Relaxed structures: R-3 MgPSe3(0001) on P63/mmc MoSe2(0001)

1 cell of MgPSe3(0001) on 4 of MoSe2(0001), with [11-20] along [11-20]; the film is strained by +3.6% and +3.6% in the plane and −1.9% along its normal. The learned potential PET-MAD placed the film on the substrate, for up to three pairs of terminations. DFT then relaxed up to 6 Å on each side of the interface, with the rest of the substrate held and the rest of the film rigid, and the same atoms of each slab alone.

The interface (6 Mg, 16 Mo, 6 P and 50 Se atoms), relaxed in r2SCAN+rVV10:
78
Lattice="6.6199 0 0 -3.31 5.733 0 0 0 57.6" pbc="T T F"
Se 1.66 0.955 7.292
Se 4.97 0.955 7.292
Se 0.005 3.822 7.292
Se 3.315 3.822 7.292
Mo 0.003 1.91 8.947
Mo 3.313 1.91 8.947
Mo -1.652 4.777 8.947
Mo 1.658 4.777 8.947
Se 1.657 0.954 10.596
Se 4.967 0.954 10.596
Se 0.002 3.821 10.596
Se 3.312 3.821 10.596
Se 0 1.911 13.881
Se 3.31 1.911 13.881
Se -1.655 4.777 13.881
Se 1.655 4.777 13.881
Mo 1.655 0.956 15.54
Mo 4.965 0.956 15.54
Mo 0 3.822 15.54
Mo 3.31 3.822 15.54
Se 0 1.911 17.199
Se 3.31 1.911 17.199
Se -1.655 4.777 17.199
Se 1.655 4.777 17.199
Se 1.655 0.956 20.443
Se 4.965 0.956 20.443
Se 0 3.822 20.443
Se 3.31 3.822 20.443
Mo 0 1.911 22.103
Mo 3.31 1.911 22.103
Mo -1.655 4.777 22.103
Mo 1.655 4.777 22.103
Se 1.655 0.956 23.762
Se 4.965 0.956 23.762
Se 0 3.822 23.762
Se 3.31 3.822 23.762
Se -0.011 1.931 27.017
Se 3.294 1.931 27.019
Se -1.673 4.793 27.017
Se 1.637 4.802 27.017
Mo 1.642 0.97 28.676
Mo 4.952 0.981 28.675
Mo -0.016 3.842 28.674
Mo 3.288 3.843 28.675
Se -0.005 1.931 30.331
Se 3.293 1.932 30.334
Se -1.677 4.788 30.33
Se 1.633 4.808 30.329
Se 2.191 0.132 33.78
Se 5.376 1.99 33.778
Se 2.175 3.818 33.78
P 3.248 1.98 34.367
Mg 6.556 0.07 35.447
Mg -0.063 3.891 35.475
P 3.247 1.98 36.575
Se 4.33 0.139 37.147
Se 1.11 1.962 37.147
Se 4.299 3.84 37.146
Se 2.162 0.006 40.411
Se -1.125 2.036 40.412
Se 2.072 3.906 40.409
P -0.067 3.894 40.981
Mg 6.553 0.069 42.098
Mg 3.243 1.982 42.072
P -0.068 3.894 43.189
Se 4.303 0.02 43.76
Se 1.009 2.046 43.76
Se -2.206 3.88 43.762
Se 2.068 0.092 46.993
Se 5.472 1.916 46.996
Se 2.185 3.946 46.991
P 6.551 0.07 47.568
Mg 3.241 1.984 48.679
Mg -0.07 3.894 48.654
P 6.55 0.067 49.774
Se 4.413 0.06 50.346
Se 0.993 1.924 50.341
Se 4.316 3.954 50.346

The strained slab of R-3 MgPSe3(0001) alone (6 Mg, 6 P and 18 Se atoms), relaxed in r2SCAN+rVV10:
30
Lattice="6.6199 0 0 -3.31 5.733 0 0 0 30.24" pbc="T T F"
Se 2.173 0.136 6.862
Se 5.372 1.996 6.861
Se 2.164 3.838 6.862
P 3.235 1.99 7.431
Mg 6.547 0.083 8.531
Mg -0.072 3.902 8.546
P 3.238 1.991 9.638
Se 4.319 0.148 10.212
Se 1.102 1.978 10.212
Se 4.294 3.85 10.21
Se 2.156 0.01 13.444
Se -1.131 2.039 13.445
Se 2.066 3.91 13.443
P -0.073 3.898 14.014
Mg 6.547 0.073 15.131
Mg 3.237 1.986 15.105
P -0.074 3.898 16.222
Se 4.297 0.024 16.793
Se 1.003 2.05 16.793
Se -2.212 3.884 16.796
Se 2.062 0.096 20.026
Se 5.466 1.92 20.029
Se 2.18 3.949 20.024
P 6.545 0.074 20.601
Mg 3.235 1.988 21.713
Mg -0.076 3.898 21.688
P 6.544 0.071 22.808
Se 4.407 0.064 23.379
Se 0.987 1.928 23.374
Se 4.31 3.958 23.379
